Relaxed structures from a DFT study of a Si vacancy near the interface of pseudomorphic Si0.75Ge0.25 on Si(001)

They can include metastable forms and reference structures, such as a clean host or a free molecule. Learned potentials proposed many of the starting structures, and made any amorphous part.

A periodic cell (Ge60Si419, charge -1, net moment 1 μB), relaxed in HSE06:
479
Lattice="12.174 12.174 0 -12.174 12.174 0 0 0 32.9198" pbc="T T T"
Si -0.61 1.854 0.697
Si 3.033 3.034 0.703
Ge -1.828 5.471 0.721
Si 1.819 6.692 0.7
Si -6.709 7.912 0.697
Si 5.47 7.939 0.699
Ge -3.045 9.125 0.705
Ge 9.117 9.128 0.729
Ge 0.622 10.311 0.7
Si -7.907 11.558 0.708
Si 4.266 11.569 0.725
Si -4.259 12.769 0.679
Si 7.913 12.77 0.697
Si -0.615 14.027 0.7
Si 3.035 15.206 0.722
Si -5.495 16.466 0.682
Si 6.68 16.456 0.698
Ge -1.834 17.65 0.724
Si 1.828 18.857 0.719
Ge 0.629 22.475 0.698
Si 2.394 4.858 2.042
Si 6.112 6.125 2.038
Ge 0.014 0.023 2.091
Si -1.197 3.63 2.117
Si -6.07 6.105 2.06
Si -2.42 7.306 2.127
Si 1.226 8.48 2.115
Si -7.326 9.721 2.07
Si 4.856 9.742 2.094
Si -3.697 10.968 2.071
Si 8.47 10.976 2.101
Ge -0.003 12.201 2.105
Si -8.516 13.388 2.065
Si 3.653 13.391 2.096
Ge -4.867 14.616 2.07
Ge 7.313 14.614 2.099
Si -1.212 15.804 2.114
Si 2.401 17.024 2.074
Si -2.43 19.475 2.145
Si 1.23 20.649 2.126
Ge 4.238 5.532 3.393
Si -4.262 6.704 3.442
Si -5.499 10.318 3.417
Si -6.708 13.968 3.443
Si -2.999 3.024 3.493
Si 0.615 4.277 3.471
Si -0.593 7.893 3.491
Si -9.129 9.141 3.479
Si 3.036 9.142 3.473
Si 6.669 10.347 3.475
Ge -1.893 11.568 3.518
Ge 10.31 11.566 3.509
Si -10.302 12.785 3.463
Si 1.851 12.788 3.485
Si 5.467 13.969 3.478
Si -3.023 15.197 3.48
Si 0.593 16.448 3.472
Ge 4.246 17.675 3.452
Si -4.276 18.867 3.46
Si -0.595 20.063 3.498
Si 3.611 7.324 4.842
Si -4.883 8.51 4.789
Si 7.295 8.509 4.807
Si -1.211 9.707 4.844
Si -9.685 10.994 4.833
Si 2.464 10.977 4.835
Si -6.077 12.135 4.769
Ge -7.322 15.841 4.805
Si -1.185 21.889 4.849
Ge 1.237 2.432 4.877
Ge -3.639 4.876 4.865
Si 0.013 6.077 4.872
Si 6.096 12.174 4.854
Si -2.5 13.421 4.916
Si 9.744 13.417 4.915
Ge 1.179 14.608 4.892
Ge 4.859 15.8 4.893
Ge -3.677 17.016 4.883
Si -0.017 18.237 4.879
Si 3.606 19.498 4.859
Si 1.839 6.672 6.24
Ge -6.698 7.908 6.224
Ge 5.481 7.859 6.223
Ge -3.057 9.086 6.219
Ge 0.616 10.366 6.235
Si 4.265 11.61 6.212
Si -7.867 11.657 6.185
Si -4.364 12.806 6.218
Si 7.902 12.819 6.235
Si 1.808 18.852 6.236
Ge -3.03 21.251 6.215
Ge 0.649 22.561 6.235
Si -0.602 1.828 6.288
Si -1.787 5.466 6.265
Si -0.686 13.993 6.29
Si -9.088 15.226 6.268
Si 3.011 15.219 6.298
Si -5.531 16.355 6.277
Si 6.703 16.433 6.276
Si -1.825 17.611 6.272
Si -1.196 3.654 7.649
Si 2.469 4.86 7.63
Si -2.464 7.249 7.627
Si 1.22 8.493 7.589
Ge -7.265 9.837 7.612
Ge 4.907 9.78 7.607
Ge -3.68 10.985 7.624
Ge 8.608 10.996 7.625
Si 3.65 13.394 7.628
Si -8.056 13.567 7.576
Si -5.379 14.414 7.626
Si 7.309 14.619 7.629
Si 2.364 17.032 7.637
Si -6.112 18.177 7.635
Si 6.057 18.232 7.634
Si -2.462 19.409 7.631
Si 1.218 20.679 7.592
Si -0.022 12.198 7.655
Si -11.996 12.263 7.666
Si -1.397 15.762 7.67
Si -3.041 3.047 9
Si 0.644 4.263 9.003
Si 4.307 5.302 9.04
Si -4.298 6.689 8.985
Ge -0.619 7.916 9.008
Ge 3.032 9.108 9.013
Ge -9.152 9.172 8.997
Si 6.753 10.361 9.002
Si -1.83 11.581 9.027
Si 10.485 11.616 9.019
Si 1.824 12.792 8.993
Si -10.038 12.906 8.958
Si 5.476 14.03 8.983
Si -3.358 15.093 8.973
Si 0.508 16.402 8.997
Si 4.222 17.614 8.99
Si -4.286 18.793 8.976
Ge -0.619 20.09 9.003
Si -5.516 10.531 9.072
Ge -6.139 12.6 10.273
Si 1.333 2.46 10.354
Si -3.696 4.869 10.351
Si 0.04 6.073 10.383
Ge 3.688 7.196 10.403
Ge 7.324 8.492 10.373
Ge -4.891 8.586 10.364
Si -1.234 9.767 10.41
Si -9.726 11.04 10.367
Si 2.38 10.967 10.371
Ge 6.129 12.202 10.376
Si -2.521 13.377 10.372
Si 9.761 13.4 10.364
Si 1.227 14.619 10.356
Si -7.231 15.586 10.378
Si 4.856 15.822 10.38
Si -3.752 16.97 10.353
Si 0.004 18.237 10.383
Ge 3.655 19.456 10.405
Si -1.192 21.953 10.408
Ge -0.535 1.797 11.722
Ge -1.849 5.513 11.73
Ge -7.87 11.63 11.742
Ge -0.627 13.97 11.722
Si 3.028 15.23 11.75
Si 6.684 16.437 11.748
Ge -1.888 17.656 11.712
Si 0.649 22.546 11.744
Si 1.821 6.664 11.797
Si -6.675 7.889 11.795
Si 5.506 7.857 11.797
Si -3.051 9.171 11.782
Si 9.152 9.166 11.767
Si 0.601 10.34 11.765
Ge 4.224 11.576 11.758
Si -4.281 12.785 11.802
Si 7.972 12.806 11.779
Si -9.082 15.24 11.783
Si -5.528 16.406 11.777
Si 1.8 18.846 11.781
Si -2.48 7.343 13.134
Si 1.242 8.523 13.118
Si 8.536 10.971 13.147
Si -0.008 12.137 13.148
Si 3.604 13.417 13.137
Si -4.838 14.625 13.148
Si 7.33 14.632 13.115
Si 2.445 17.043 13.143
Si -2.483 19.503 13.122
Si 1.251 20.713 13.103
Ge -1.196 3.657 13.161
Si 2.46 4.866 13.164
Ge -7.283 9.739 13.175
Ge 4.88 9.705 13.178
Si -3.656 10.974 13.164
Si -8.566 13.41 13.164
Ge -1.228 15.83 13.175
Si -6.079 18.228 13.172
Si 6.096 18.245 13.152
Si 0.025 24.311 13.158
Si -3.069 3.074 14.524
Si 0.655 4.261 14.528
Si 4.265 5.486 14.543
Si -4.267 6.703 14.525
Ge -0.621 7.948 14.506
Si 6.735 10.358 14.544
Si -1.827 11.555 14.519
Si 10.361 11.557 14.508
Si -10.343 12.745 14.53
Si 1.816 12.749 14.504
Ge -6.696 14.007 14.535
Ge 5.477 14.007 14.513
Si 0.645 16.433 14.514
Si 4.264 17.657 14.519
Si -4.266 18.88 14.529
Ge -0.617 20.124 14.485
Si 3.027 21.289 14.54
Si 3.018 9.105 14.551
Si -5.44 10.353 14.565
Si -3.081 15.252 14.556
Ge 1.231 2.418 15.924
Si -3.656 4.888 15.899
Ge 0.018 6.075 15.93
Si 3.657 7.301 15.914
Si -4.858 8.519 15.91
Si 7.317 8.527 15.903
Si -1.227 9.774 15.924
Si -9.743 10.937 15.905
Si 2.426 10.946 15.893
Si -6.089 12.152 15.93
Si 6.084 12.153 15.914
Ge -2.453 13.395 15.917
Ge 9.721 13.395 15.902
Ge 1.229 14.592 15.912
Si -7.299 15.857 15.931
Si 4.874 15.859 15.912
Si -3.657 17.072 15.915
Ge 0.021 18.254 15.917
Si 3.66 19.475 15.897
Si -1.227 21.944 15.913
Si -0.619 1.83 17.316
Si -1.85 5.467 17.295
Si 1.863 6.705 17.311
Si -6.691 7.916 17.265
Si 5.486 7.924 17.266
Si -3.042 9.13 17.28
Si 9.133 9.134 17.275
Si 0.608 10.359 17.276
Si -7.922 11.553 17.274
Si 4.25 11.557 17.262
Si -4.294 12.769 17.31
Si 7.879 12.77 17.297
Si -0.614 14.003 17.317
Si -9.096 15.23 17.306
Si 3.079 15.229 17.293
Si 6.701 16.449 17.27
Si -5.474 16.454 17.283
Si -1.843 17.648 17.294
Si 1.867 18.879 17.3
Si 0.605 22.528 17.274
Si -6.086 6.095 18.637
Si 6.088 6.102 18.643
Si -2.435 7.306 18.645
Si 1.223 8.535 18.645
Si -7.306 9.734 18.639
Si 4.867 9.741 18.635
Si 8.516 10.951 18.648
Si -8.512 13.385 18.644
Si 3.662 13.388 18.637
Si -4.875 14.618 18.645
Si 7.297 14.616 18.638
Si -2.432 19.485 18.643
Si 1.222 20.704 18.641
Si -1.228 3.655 18.662
Si 2.445 4.871 18.664
Si -3.658 10.947 18.654
Si 0.002 12.173 18.655
Si 12.172 12.17 18.651
Si -1.223 15.832 18.659
Si 2.446 17.045 18.654
Si 0.607 4.266 20.011
Si 4.27 5.486 20.015
Si -4.263 6.702 20.005
Si -0.605 7.914 20.003
Si -9.129 9.135 20.007
Si 3.047 9.138 20.007
Si -5.484 10.342 20.01
Si 6.69 10.346 20.005
Si -1.828 11.561 20.009
Si 10.344 11.562 20.007
Si -10.345 12.785 20.004
Si 1.833 12.787 20.004
Si -6.694 14.001 20.011
Si 5.48 14.001 20.006
Si -3.049 15.217 20.012
Si 9.12 15.215 20.012
Si 0.611 16.441 20.008
Si 4.27 17.655 20.01
Si -4.26 18.879 20.006
Si -0.604 20.089 20.002
Si 1.216 2.436 21.366
Si -3.658 4.872 21.366
Si 0.001 6.092 21.369
Si 3.653 7.311 21.37
Si -4.874 8.521 21.373
Si 7.302 8.524 21.37
Si -1.218 9.736 21.368
Si -9.737 10.961 21.367
Si 2.44 10.962 21.368
Si -6.085 12.173 21.368
Si 6.09 12.175 21.366
Si -2.437 13.389 21.368
Si 9.735 13.389 21.368
Si 1.219 14.611 21.365
Si -7.302 15.828 21.371
Si 4.871 15.826 21.368
Si -3.655 17.048 21.366
Si 0.002 18.265 21.368
Si 3.652 19.481 21.367
Si -1.218 21.912 21.367
Si -0.61 1.827 22.726
Si 3.042 3.047 22.727
Si -1.828 5.48 22.725
Si 1.826 6.7 22.73
Si -6.699 7.913 22.732
Si 5.478 7.915 22.732
Si -3.045 9.13 22.73
Si 9.13 9.131 22.729
Si 0.61 10.35 22.726
Si -7.913 11.569 22.729
Si 4.264 11.569 22.729
Si -4.26 12.779 22.73
Si 7.913 12.78 22.73
Si -0.609 14.001 22.725
Si 3.043 15.221 22.727
Si -5.477 16.435 22.731
Si 6.695 16.435 22.73
Si -1.826 17.654 22.726
Si 1.827 18.873 22.729
Si 0.609 22.524 22.726
Si -0.002 0.002 24.088
Si -1.219 3.654 24.087
Si 2.433 4.872 24.089
Si 6.087 6.087 24.09
Si -2.436 7.303 24.089
Si 1.217 8.525 24.089
Si -7.306 9.741 24.089
Si 4.871 9.743 24.089
Si -3.652 10.955 24.092
Si 8.522 10.956 24.092
Si -0.001 12.175 24.087
Si -8.524 13.395 24.088
Si 3.652 13.395 24.087
Si -4.868 14.607 24.089
Si 7.304 14.607 24.088
Si -1.218 15.827 24.087
Si 2.433 17.045 24.088
Si 6.084 18.26 24.09
Si -2.436 19.478 24.088
Si 1.216 20.699 24.089
Si -3.044 3.042 25.448
Si 0.607 4.263 25.449
Si 4.26 5.478 25.448
Si -4.262 6.693 25.449
Si -0.61 7.914 25.449
Si -9.132 9.133 25.449
Si 3.044 9.134 25.448
Si -5.481 10.347 25.45
Si -10.35 12.786 25.449
Si 1.825 12.786 25.447
Si -6.697 14 25.448
Si 5.477 14 25.449
Si -3.043 15.216 25.449
Si 0.607 16.437 25.448
Si 4.258 17.651 25.45
Si -0.61 20.088 25.449
Si 6.695 10.348 25.452
Si -1.826 11.567 25.451
Si 10.348 11.567 25.452
Si -4.26 18.868 25.451
Si 1.215 2.438 26.811
Si -3.657 4.865 26.81
Si -0.003 6.088 26.81
Si 3.652 7.306 26.804
Si -4.871 8.52 26.808
Si 7.306 8.521 26.81
Si -1.218 9.74 26.81
Si -9.741 10.96 26.809
Si 2.435 10.961 26.807
Si -6.091 12.173 26.809
Si 6.084 12.175 26.811
Si -2.435 13.393 26.814
Si 9.738 13.394 26.813
Si 1.216 14.611 26.809
Si -7.306 15.825 26.808
Si 4.867 15.824 26.809
Si -3.655 17.04 26.811
Si -0.003 18.261 26.81
Si 3.649 19.478 26.806
Si -1.218 21.914 26.811
Si -0.609 1.829 28.175
Si 3.044 3.045 28.17
Si -1.831 5.473 28.169
Si 1.827 6.699 28.166
Si -6.697 7.907 28.164
Si 5.477 7.912 28.165
Si -3.046 9.132 28.169
Si 9.13 9.134 28.173
Si 0.611 10.35 28.167
Si -7.917 11.566 28.172
Si 4.258 11.568 28.173
Si -4.266 12.783 28.17
Si 7.909 12.784 28.171
Si -0.607 14.004 28.174
Si 3.043 15.217 28.171
Si -5.483 16.432 28.171
Si 6.691 16.43 28.172
Si -1.829 17.648 28.17
Si 1.825 18.87 28.169
Si 0.609 22.522 28.169
Si 0.001 -0.001 29.531
Si -1.221 3.653 29.539
Si 2.435 4.874 29.526
Si 6.078 6.085 29.527
Si -2.444 7.3 29.522
Si 1.223 8.525 29.526
Si -7.304 9.732 29.522
Si 4.871 9.738 29.525
Si -3.654 10.958 29.531
Si 8.521 10.963 29.534
Si 0.006 12.176 29.529
Si -8.524 13.394 29.534
Si 3.651 13.395 29.537
Si -4.876 14.606 29.534
Si 7.296 14.605 29.537
Si -1.217 15.828 29.54
Si 2.433 17.043 29.529
Si 6.076 18.254 29.529
Si -2.441 19.475 29.526
Si 1.218 20.697 29.53
Si 0.613 4.265 30.889
Si 4.253 5.483 30.896
Si -4.272 6.691 30.883
Si -0.611 7.908 30.869
Si -9.122 9.12 30.888
Si 3.051 9.13 30.891
Si -5.484 10.345 30.886
Si 6.691 10.355 30.889
Si -1.822 11.573 30.883
Si 10.35 11.571 30.893
Si -10.349 12.78 30.894
Si 1.826 12.784 30.899
Si -6.702 14 30.901
Si 5.472 14.001 30.907
Si -3.05 15.214 30.892
Si 9.122 15.211 30.897
Si 0.614 16.438 30.898
Si 4.253 17.647 30.899
Si -4.272 18.873 30.883
Si -0.612 20.08 30.882
Si -3.68 4.863 32.244
Si 0.013 6.1 32.239
Si -4.9 8.509 32.24
Si 7.276 8.522 32.239
Si -1.217 9.732 32.213
Si -9.704 10.954 32.238
Si 2.471 10.963 32.248
Si -3.679 17.044 32.236
Si -1.224 21.904 32.229
Si 1.216 2.437 32.251
Si 3.647 7.308 32.266
Si -6.09 12.167 32.254
Si 6.083 12.172 32.266
Si -2.431 13.392 32.256
Si 9.74 13.391 32.266
Si 1.218 14.611 32.263
Si -7.32 15.83 32.259
Si 4.855 15.825 32.272
Si 0.017 18.272 32.254
Si 3.644 19.469 32.264

A periodic cell (Ge60Si419, charge -2), relaxed in HSE06:
479
Lattice="12.174 12.174 0 -12.174 12.174 0 0 0 32.9198" pbc="T T T"
Si -0.622 1.849 0.698
Si 3.027 3.027 0.719
Ge -1.842 5.472 0.717
Si 1.817 6.683 0.711
Si -6.72 7.918 0.71
Si 5.462 7.923 0.717
Ge -3.062 9.135 0.722
Ge 0.596 10.321 0.724
Si -7.919 11.559 0.725
Si 4.251 11.566 0.729
Si -4.276 12.772 0.703
Si 7.902 12.767 0.695
Si -0.641 14.026 0.726
Si 3.019 15.2 0.725
Si -5.508 16.454 0.705
Si 6.667 16.455 0.696
Ge -1.855 17.631 0.748
Si 1.811 18.845 0.719
Ge 0.614 22.467 0.704
Ge 9.1 9.102 0.751
Ge 0.003 0.019 2.094
Si -1.215 3.631 2.109
Si 2.394 4.851 2.062
Si -6.082 6.102 2.061
Si 6.096 6.107 2.068
Si -2.433 7.306 2.126
Si 1.219 8.477 2.114
Si -7.334 9.725 2.093
Si 4.844 9.737 2.096
Si -3.719 10.974 2.1
Si 8.459 10.972 2.097
Ge -0.05 12.204 2.146
Si -8.521 13.386 2.091
Si 3.631 13.386 2.1
Ge -4.887 14.611 2.108
Ge 7.296 14.611 2.094
Si 2.38 17.013 2.079
Si 1.207 20.631 2.124
Si -1.253 15.789 2.159
Si -2.466 19.44 2.181
Ge 4.237 5.499 3.438
Si -4.275 6.704 3.441
Ge 4.231 17.664 3.448
Si -3.017 3.023 3.486
Si 0.593 4.275 3.461
Si -0.602 7.895 3.482
Si 3.026 9.138 3.475
Si -5.52 10.344 3.461
Si 6.66 10.345 3.469
Ge 10.296 11.559 3.507
Si -10.319 12.78 3.472
Si 1.829 12.788 3.494
Si -6.723 13.962 3.491
Si 5.451 13.964 3.474
Si 0.573 16.439 3.483
Si -4.305 18.812 3.522
Si -0.616 20.045 3.503
Si 3.02 21.296 3.47
Ge -1.951 11.6 3.584
Si -3.064 15.184 3.552
Si 3.605 7.323 4.844
Si -4.89 8.509 4.791
Si 7.285 8.509 4.799
Si -1.217 9.707 4.836
Si -9.713 10.965 4.822
Si 2.452 10.975 4.837
Si -6.081 12.154 4.85
Si 6.081 12.17 4.849
Si -1.207 21.876 4.844
Ge 1.202 2.437 4.869
Ge -3.65 4.874 4.861
Si 0.002 6.079 4.861
Si 9.719 13.413 4.905
Ge 1.146 14.6 4.909
Ge -7.32 15.817 4.887
Ge 4.842 15.792 4.892
Si -0.046 18.222 4.893
Si 3.589 19.484 4.854
Si -2.622 13.422 5.041
Ge -3.77 16.949 5.009
Si 1.825 6.676 6.232
Ge -6.71 7.891 6.213
Ge 5.478 7.88 6.212
Ge -3.048 9.076 6.208
Ge 0.603 10.372 6.235
Si -7.924 11.636 6.18
Si 4.253 11.617 6.209
Si 7.886 12.811 6.229
Si 1.791 18.842 6.235
Ge -3.045 21.241 6.214
Ge 0.623 22.544 6.224
Si -0.632 1.82 6.274
Si -1.791 5.459 6.257
Si -0.727 13.999 6.314
Si -9.143 15.201 6.274
Si 2.992 15.218 6.3
Si 6.693 16.422 6.269
Si -1.851 17.59 6.295
Si -4.513 12.909 6.446
Si -5.604 16.221 6.502
Si -1.199 3.649 7.64
Si 2.462 4.871 7.619
Si -2.458 7.242 7.619
Si 1.212 8.499 7.583
Ge -7.27 9.817 7.595
Ge 4.896 9.791 7.604
Ge -3.659 10.978 7.599
Ge 8.583 10.986 7.62
Si -12.058 12.24 7.646
Si 3.646 13.399 7.628
Si -8.188 13.508 7.584
Si 7.306 14.613 7.624
Si 2.363 17.033 7.643
Si -6.115 18.215 7.624
Si 6.057 18.222 7.627
Si -2.467 19.407 7.636
Si 1.211 20.674 7.586
Si -0.028 12.204 7.66
Si -1.405 15.764 7.715
Si -5.736 14.344 8.219
Si -10.128 12.875 8.916
Si 0.643 4.267 8.99
Si 4.281 5.442 9.016
Si -4.279 6.639 8.972
Ge -0.62 7.917 9.005
Ge -9.15 9.161 8.985
Ge 3.013 9.151 9.005
Si -5.447 10.372 9.029
Si 6.74 10.361 9.002
Si -1.83 11.584 9.034
Si 10.455 11.598 9.01
Si 1.819 12.81 8.993
Si 5.476 14.031 8.981
Si -3.357 15.103 9.018
Si 9.139 15.202 8.992
Si 0.514 16.411 9.005
Si 4.227 17.611 8.986
Si -4.284 18.796 8.984
Ge -0.619 20.088 9.002
Ge -5.938 12.443 10.117
Si -7.081 15.721 10.151
Si 1.35 2.459 10.321
Si -3.679 4.84 10.347
Si -9.73 11.041 10.333
Si 0.046 6.074 10.376
Ge 3.666 7.273 10.407
Ge -4.854 8.499 10.371
Ge 7.332 8.499 10.373
Si -1.223 9.77 10.408
Si 2.377 10.996 10.372
Ge 6.136 12.207 10.375
Si -2.455 13.406 10.383
Si 9.775 13.392 10.357
Si 1.247 14.635 10.362
Si 4.868 15.824 10.38
Si -3.686 16.997 10.373
Si 0.027 18.25 10.387
Ge 3.667 19.455 10.399
Si -1.185 21.952 10.404
Ge -7.816 11.684 11.611
Si -8.956 15.241 11.618
Ge -0.512 1.806 11.706
Ge -1.839 5.51 11.724
Ge -0.581 13.969 11.742
Si 6.695 16.437 11.746
Si -5.499 16.454 11.741
Ge -1.851 17.689 11.732
Si 0.664 22.548 11.733
Si 1.825 6.674 11.792
Si -6.663 7.879 11.789
Si 5.511 7.878 11.795
Si -3.033 9.161 11.778
Si 9.162 9.173 11.768
Si 0.611 10.342 11.767
Ge 4.231 11.585 11.757
Si -4.224 12.782 11.774
Si 7.983 12.811 11.776
Si 3.047 15.237 11.753
Si 1.82 18.854 11.781
Si 2.525 4.835 13.075
Si -2.465 7.339 13.133
Si 1.25 8.525 13.12
Ge -7.254 9.786 13.101
Si 8.55 10.979 13.145
Si -12.129 12.144 13.14
Si -8.51 13.44 13.071
Si 3.619 13.424 13.141
Si -4.835 14.636 13.092
Si 7.343 14.635 13.114
Si 2.458 17.049 13.144
Si -2.459 19.524 13.134
Si 1.268 20.722 13.097
Ge -1.178 3.656 13.15
Si -6.069 6.068 13.153
Ge 4.892 9.719 13.179
Si -3.634 10.975 13.152
Si 0.019 12.136 13.161
Ge -1.208 15.838 13.171
Si -6.061 18.244 13.162
Si -3.051 3.079 14.518
Si 0.71 4.253 14.47
Si 4.28 5.486 14.515
Si -4.256 6.705 14.52
Ge -0.608 7.949 14.506
Si -9.11 9.144 14.498
Si 3.029 9.109 14.549
Si -5.428 10.361 14.539
Si 6.749 10.367 14.544
Si -1.81 11.554 14.514
Si 10.382 11.566 14.499
Si 1.838 12.748 14.514
Si -10.293 12.763 14.465
Ge -6.674 14.014 14.499
Ge 5.492 14.012 14.515
Si -3.08 15.253 14.523
Si 0.658 16.438 14.516
Si 4.275 17.659 14.52
Si -4.252 18.892 14.524
Ge -0.594 20.141 14.491
Ge 1.263 2.417 15.886
Si -3.641 4.89 15.894
Ge 0.054 6.061 15.897
Si 3.669 7.296 15.899
Si -4.851 8.528 15.893
Si 7.33 8.534 15.901
Si -1.216 9.775 15.922
Si 2.443 10.945 15.898
Si -9.716 10.959 15.868
Si -6.076 12.161 15.905
Si 6.098 12.159 15.916
Ge -2.448 13.402 15.899
Ge 9.737 13.4 15.896
Ge 1.242 14.597 15.912
Si -7.284 15.858 15.905
Si 4.886 15.863 15.914
Si -3.647 17.071 15.897
Ge 0.035 18.262 15.915
Si 3.679 19.498 15.873
Si -1.209 21.958 15.912
Si -0.59 1.835 17.291
Si -1.822 5.464 17.272
Si 1.878 6.705 17.3
Si -6.678 7.923 17.254
Si 5.496 7.924 17.256
Si -3.036 9.133 17.271
Si 0.618 10.361 17.274
Si -7.906 11.562 17.256
Si 4.264 11.559 17.266
Si -4.286 12.773 17.295
Si 7.895 12.775 17.295
Si -0.609 14.007 17.307
Si -9.078 15.232 17.286
Si 3.09 15.233 17.294
Si -5.464 16.456 17.267
Si 6.715 16.453 17.267
Si -1.835 17.65 17.282
Si 1.886 18.896 17.284
Si -3.027 21.316 17.27
Si 0.632 22.547 17.253
Si -1.209 3.654 18.646
Si -6.075 6.1 18.63
Si 6.098 6.101 18.633
Si -2.419 7.304 18.627
Si 1.232 8.533 18.638
Si -7.297 9.742 18.626
Si 4.877 9.739 18.632
Si -3.652 10.952 18.644
Si 8.527 10.955 18.646
Si -12.158 12.179 18.639
Si 0.007 12.177 18.648
Si -8.5 13.39 18.632
Si 3.672 13.39 18.637
Si -4.867 14.621 18.634
Si 7.309 14.619 18.636
Si 2.459 17.057 18.644
Si -2.423 19.487 18.634
Si 1.237 20.718 18.627
Si 2.457 4.87 18.652
Si -1.216 15.836 18.651
Si -3.038 3.043 20.002
Si 0.62 4.267 20.003
Si 4.279 5.486 20.008
Si -4.249 6.702 19.994
Si -0.598 7.915 19.995
Si -9.119 9.141 19.999
Si 3.054 9.138 20.003
Si -5.477 10.346 20.002
Si 6.7 10.347 20.003
Si -1.823 11.564 20.003
Si 10.359 11.568 19.998
Si -10.332 12.791 19.997
Si 1.838 12.79 20
Si -6.685 14.004 20.003
Si 5.49 14.003 20.005
Si -3.043 15.22 20.005
Si 0.621 16.449 19.998
Si 4.28 17.661 20.005
Si -4.252 18.881 19.998
Si -0.592 20.096 19.989
Si 1.224 2.439 21.362
Si -3.648 4.873 21.359
Si 0.007 6.092 21.363
Si 3.658 7.31 21.366
Si -4.866 8.521 21.363
Si 7.308 8.524 21.367
Si -1.214 9.738 21.362
Si -9.73 10.965 21.362
Si 2.443 10.964 21.364
Si -6.08 12.175 21.363
Si 6.095 12.175 21.364
Si -2.433 13.391 21.363
Si 9.745 13.391 21.363
Si 1.224 14.617 21.358
Si -7.297 15.829 21.366
Si 4.877 15.83 21.365
Si -3.65 17.05 21.361
Si 0.008 18.271 21.36
Si 3.658 19.486 21.362
Si -1.21 21.915 21.359
Si -0.604 1.828 22.724
Si 3.047 3.049 22.726
Si -1.822 5.481 22.722
Si 1.83 6.7 22.727
Si -6.692 7.915 22.727
Si 5.482 7.916 22.729
Si -3.04 9.131 22.726
Si 0.612 10.351 22.722
Si -7.908 11.571 22.727
Si 4.266 11.57 22.727
Si -4.256 12.781 22.727
Si 7.919 12.781 22.727
Si -0.605 14.004 22.72
Si 3.047 15.223 22.724
Si -5.473 16.437 22.728
Si 6.702 16.436 22.726
Si -1.821 17.658 22.72
Si 1.831 18.876 22.724
Si -3.038 21.307 22.725
Si 0.614 22.526 22.722
Si 0 0.001 24.087
Si -1.217 3.653 24.086
Si 2.434 4.872 24.089
Si -6.087 6.087 24.088
Si 6.087 6.087 24.09
Si -2.435 7.303 24.087
Si 1.217 8.526 24.087
Si -7.303 9.741 24.087
Si 4.871 9.742 24.088
Si -3.651 10.956 24.09
Si 8.524 10.956 24.091
Si 0 12.177 24.084
Si -8.522 13.394 24.088
Si 3.652 13.396 24.086
Si -4.868 14.608 24.087
Si 7.306 14.607 24.087
Si -1.217 15.829 24.083
Si 2.434 17.047 24.086
Si -2.434 19.479 24.087
Si 1.217 20.7 24.087
Si -3.043 3.042 25.45
Si 4.26 5.478 25.45
Si -4.261 6.694 25.449
Si -0.61 7.914 25.449
Si -9.132 9.133 25.448
Si 3.043 9.134 25.449
Si 1.824 12.786 25.447
Si -6.696 14 25.448
Si 5.477 14 25.449
Si -3.043 15.217 25.448
Si 0.607 16.438 25.448
Si 4.259 17.652 25.449
Si -0.61 20.088 25.45
Si 0.607 4.262 25.451
Si -5.48 10.347 25.45
Si 6.694 10.348 25.452
Si -1.826 11.568 25.45
Si 10.348 11.566 25.453
Si -10.35 12.785 25.45
Si -4.261 18.869 25.451
Si 1.212 2.434 26.815
Si -3.659 4.865 26.811
Si -0.005 6.088 26.813
Si 3.648 7.306 26.808
Si -4.873 8.519 26.81
Si 7.301 8.52 26.813
Si -1.221 9.74 26.812
Si -9.744 10.957 26.812
Si 2.431 10.96 26.81
Si -6.094 12.172 26.811
Si 6.079 12.173 26.813
Si -2.439 13.392 26.814
Si 9.735 13.391 26.816
Si 1.212 14.611 26.811
Si -7.309 15.824 26.81
Si 4.863 15.824 26.81
Si -3.659 17.039 26.811
Si -0.007 18.26 26.813
Si 3.645 19.478 26.808
Si -1.222 21.912 26.814
Si -0.613 1.824 28.181
Si 3.04 3.042 28.174
Si -1.834 5.473 28.172
Si 1.823 6.698 28.172
Si -6.702 7.908 28.167
Si 5.471 7.911 28.172
Si -3.049 9.133 28.173
Si 9.124 9.13 28.177
Si 0.606 10.35 28.172
Si -7.921 11.565 28.176
Si 4.251 11.567 28.178
Si -4.27 12.782 28.173
Si 7.904 12.781 28.174
Si -0.613 14.003 28.176
Si 3.037 15.217 28.174
Si -5.487 16.43 28.175
Si 6.686 16.43 28.174
Si -1.835 17.646 28.174
Si 1.82 18.869 28.174
Si 0.604 22.518 28.175
Si -1.226 3.651 29.542
Si 2.43 4.871 29.532
Si 6.071 6.081 29.533
Si -2.449 7.3 29.528
Si 1.215 8.524 29.534
Si -7.311 9.731 29.528
Si 4.86 9.735 29.534
Si -3.662 10.958 29.537
Si 8.511 10.957 29.539
Si -0.005 12.174 29.535
Si 12.167 12.166 29.54
Si -8.531 13.391 29.54
Si 3.638 13.394 29.543
Si -4.885 14.603 29.539
Si 7.288 14.603 29.538
Si -1.229 15.823 29.545
Si 2.423 17.041 29.537
Si 6.068 18.255 29.532
Si -2.45 19.47 29.532
Si 1.209 20.692 29.539
Si 0.608 4.262 30.895
Si 4.248 5.477 30.905
Si -4.282 6.695 30.887
Si -0.619 7.908 30.88
Si 3.039 9.128 30.905
Si -5.493 10.347 30.895
Si 6.681 10.348 30.898
Si -1.834 11.574 30.894
Si 10.338 11.559 30.902
Si -10.356 12.776 30.902
Si 1.811 12.784 30.909
Si -6.71 13.998 30.91
Si 5.462 13.999 30.909
Si -3.061 15.21 30.902
Si 9.114 15.209 30.896
Si 0.6 16.431 30.906
Si 4.244 17.648 30.904
Si -4.281 18.865 30.893
Si -0.624 20.07 30.892
Si 3.043 21.293 30.896
Si -3.693 4.863 32.24
Si 0.009 6.097 32.246
Si -4.911 8.512 32.249
Si -1.232 9.733 32.226
Si -1.242 21.888 32.243
Si 1.21 2.434 32.26
Si 3.641 7.302 32.274
Si 7.263 8.511 32.251
Si -9.713 10.951 32.25
Si 2.448 10.963 32.262
Si -6.101 12.166 32.268
Si 6.07 12.169 32.269
Si -2.449 13.388 32.273
Si 9.73 13.387 32.265
Si 1.193 14.606 32.278
Si -7.328 15.825 32.272
Si 4.84 15.822 32.274
Si -3.695 17.034 32.251
Si -0.005 18.257 32.266
Si 3.633 19.468 32.274
